Relaxed crystal structures

BaP3 (C2/m), relaxed in r2SCAN:
{"group": "C2/m", "cell": {"a": 9.753, "b": 7.431, "c": 5.945, "beta": 113.7}, "sites": [["Ba", "4i", 0.1614, 0.5, 0.3521], ["P", "4i", -0.0213, 0, 0.1759], ["P", "8j", 0.8587, 0.2519, 0.1654]]}

BaP3 (C2/m), relaxed in r2SCAN:
{"group": "C2/m", "cell": {"a": 11.756, "b": 7.704, "c": 4.786, "beta": 112.41}, "sites": [["Ba", "4i", 0.1737, 0.5, 0.8141], ["P", "4i", 0.0911, 0, 0.4772], ["P", "8j", 0.083, 0.2324, 0.2083]]}

BaBr6 (I4/mcm), relaxed in r2SCAN:
{"group": "I4/mcm", "cell": {"a": 8.069, "c": 16.309}, "sites": [["Ba", "4a", 0, 0, 0.25], ["Br", "8h", 0.1797, 0.6797, 0], ["Br", "16l", 0.176, 0.676, 0.1566]]}

BaBr6 (C2/c), relaxed in r2SCAN:
{"group": "C2/c", "cell": {"a": 16.483, "b": 8.137, "c": 7.952, "beta": 107.43}, "sites": [["Ba", "4e", 0, 0.2427, 0.25], ["Br", "8f", 0.0969, 0.9104, 0.4697], ["Br", "8f", 0.0973, 0.4393, 0.6267], ["Br", "8f", 0.2489, 0.9274, 0.6757]]}

Ba2PBr (R-3m), relaxed in r2SCAN:
{"group": "R-3m", "cell": {"a": 4.7, "c": 23.618}, "sites": [["Ba", "6c", 0, 0, 0.2623], ["P", "3a", 0, 0, 0], ["Br", "3b", 0, 0, 0.5]]}

Ba3PBr3 (Pmmm), relaxed in r2SCAN:
{"group": "Pmmm", "cell": {"a": 4.711, "b": 9.252, "c": 6.591}, "sites": [["P", "1a", 0, 0, 0], ["Ba", "1c", 0, 0, 0.5], ["Ba", "2o", 0.5, 0.237, 0], ["Br", "2p", 0.5, 0.2457, 0.5], ["Br", "1e", 0, 0.5, 0]]}

Ba3PBr3 (Cmmm), relaxed in r2SCAN:
{"group": "Cmmm", "cell": {"a": 18.662, "b": 9.323, "c": 6.585}, "sites": [["P", "4g", 0.1276, 0, 0], ["Ba", "4h", 0.1289, 0, 0.5], ["Br", "4g", 0.3771, 0, 0], ["Ba", "4i", 0, 0.2325, 0], ["Ba", "4e", 0.25, 0.25, 0], ["Br", "4j", 0, 0.2396, 0.5], ["Br", "4f", 0.25, 0.25, 0.5]]}

Ba5P2Br4 (C2/m), relaxed in r2SCAN:
{"group": "C2/m", "cell": {"a": 25.138, "b": 4.728, "c": 8.109, "beta": 110.26}, "sites": [["Ba", "2a", 0, 0, 0], ["Ba", "4i", 0.1781, 0, 0.8352], ["Ba", "4i", 0.1798, 0.5, 0.3441], ["P", "4i", 0.2501, 0, 0.2448], ["Br", "4i", 0.0877, 0, 0.3923], ["Br", "4i", 0.078, 0.5, 0.9226]]}

Ba3P2 (Immm), relaxed in PBE:
{"group": "Immm", "cell": {"a": 4.69, "b": 15.01, "c": 6.344}, "sites": [["Ba", "2a", 0, 0, 0], ["Ba", "4g", 0, 0.2945, 0], ["P", "4h", 0, 0.3486, 0.5]]}

BaPBr (Cmcm), relaxed in PBE:
{"group": "Cmcm", "cell": {"a": 19.514, "b": 6.14, "c": 6.318}, "sites": [["P", "8f", 0, 0.1716, 0.0709], ["Ba", "8g", 0.1261, 0.7776, 0.25], ["Br", "8g", 0.1918, 0.2732, 0.25]]}

Ba3PBr3 (P2/m), relaxed in r2SCAN:
{"group": "P2/m", "cell": {"a": 9.25, "b": 4.711, "c": 6.591, "beta": 90.93}, "sites": [["P", "1a", 0, 0, 0], ["Ba", "1c", 0, 0, 0.5], ["Ba", "2n", 0.2371, 0.5, 0.0053], ["Br", "2n", 0.2457, 0.5, 0.5052], ["Br", "1d", 0.5, 0, 0]]}

Ba3PBr3 (P21/m), relaxed in r2SCAN:
{"group": "P2_1/m", "cell": {"a": 9.073, "b": 4.812, "c": 12.934, "beta": 101.49}, "sites": [["P", "2e", 0.1623, 0.25, 0.1432], ["Ba", "2e", 0.0786, 0.25, 0.8814], ["Ba", "2e", 0.3908, 0.75, 0.1418], ["Ba", "2e", 0.2149, 0.25, 0.3986], ["Br", "2e", 0.3493, 0.75, 0.8806], ["Br", "2e", 0.4635, 0.75, 0.3912], ["Br", "2e", 0.039, 0.25, 0.6204]]}

Ba9P4Br6 (C2/m), relaxed in r2SCAN:
{"group": "C2/m", "cell": {"a": 39.453, "b": 4.715, "c": 8.122, "beta": 94.82}, "sites": [["Ba", "2a", 0, 0, 0], ["Ba", "4i", 0.1068, 0, 0.6871], ["Ba", "4i", 0.1077, 0.5, 0.1939], ["Ba", "4i", 0.1925, 0, 0.3925], ["Ba", "4i", 0.1926, 0.5, 0.8932], ["P", "4i", 0.15, 0, 0.0389], ["P", "4i", 0.1499, 0.5, 0.5444], ["Br", "4i", 0.0524, 0, 0.3199], ["Br", "4i", 0.0468, 0.5, 0.8567], ["Br", "4i", 0.2502, 0, 0.748]]}
